Relaxed crystal structures

Mn4BeAl3 (P4/mmm), relaxed in r2SCAN:
{"group": "P4/mmm", "cell": {"a": 5.496, "c": 3.48}, "sites": [["Mn", "4j", 0.244, 0.244, 0], ["Be", "1b", 0, 0, 0.5], ["Al", "1d", 0.5, 0.5, 0.5], ["Al", "2e", 0, 0.5, 0.5]]}
